Relaxed crystal structures

Ru3Al2Si2 (I4/mmm), relaxed in r2SCAN:
{"group": "I4/mmm", "cell": {"a": 2.984, "c": 20.278}, "sites": [["Ru", "2a", 0, 0, 0], ["Ru", "4e", 0, 0, 0.1416], ["Si", "4e", 0, 0, 0.4288], ["Al", "4e", 0, 0, 0.291]]}

Ru3Al2B2 (Cmmm), no spin, relaxed in r2SCAN:
{"group": "Cmmm", "cell": {"a": 5.509, "b": 10.676, "c": 2.927}, "sites": [["Ru", "2b", 0.5, 0, 0], ["Ru", "4e", 0.25, 0.25, 0], ["Al", "4j", 0, 0.1138, 0.5], ["B", "4j", 0, 0.3453, 0.5]]}

Mg2Rh3Al2 (I4/mmm), relaxed in r2SCAN:
{"group": "I4/mmm", "cell": {"a": 3.015, "c": 22.697}, "sites": [["Rh", "2a", 0, 0, 0], ["Rh", "4e", 0, 0, 0.1287], ["Al", "4e", 0, 0, 0.4335], ["Mg", "4e", 0, 0, 0.3012]]}

Mg2Ir3Al2 (I4/mmm), relaxed in r2SCAN:
{"group": "I4/mmm", "cell": {"a": 3.022, "c": 22.655}, "sites": [["Ir", "2a", 0, 0, 0], ["Ir", "4e", 0, 0, 0.1302], ["Al", "4e", 0, 0, 0.4324], ["Mg", "4e", 0, 0, 0.2998]]}

Rh3Zn2Al2 (I4/mmm), relaxed in r2SCAN:
{"group": "I4/mmm", "cell": {"a": 2.975, "c": 21.004}, "sites": [["Rh", "2a", 0, 0, 0], ["Rh", "4e", 0, 0, 0.141], ["Al", "4e", 0, 0, 0.4278], ["Zn", "4e", 0, 0, 0.2863]]}

Mg2Co3Al2 (I4/mmm), relaxed in r2SCAN:
{"group": "I4/mmm", "cell": {"a": 2.884, "c": 22.524}, "sites": [["Co", "2a", 0, 0, 0], ["Co", "4e", 0, 0, 0.1232], ["Al", "4e", 0, 0, 0.4364], ["Mg", "4e", 0, 0, 0.3053]]}

Mg2Rh3Al2 (R-3m), relaxed in r2SCAN:
{"group": "R-3m", "cell": {"a": 4.248, "c": 21.168}, "sites": [["Rh", "3a", 0, 0, 0], ["Rh", "6c", 0, 0, 0.2585], ["Mg", "6c", 0, 0, 0.1276], ["Al", "6c", 0, 0, 0.3781]]}

Mg2Rh3Al2 (P4/mmm), relaxed in r2SCAN:
{"group": "P4/mmm", "cell": {"a": 3.015, "c": 22.72}, "sites": [["Al", "1c", 0.5, 0.5, 0], ["Rh", "2g", 0, 0, 0.0639], ["Mg", "2h", 0.5, 0.5, 0.1327], ["Mg", "2g", 0, 0, 0.2356], ["Rh", "2h", 0.5, 0.5, 0.3064], ["Al", "2g", 0, 0, 0.3677], ["Rh", "2h", 0.5, 0.5, 0.4353], ["Al", "1b", 0, 0, 0.5]]}
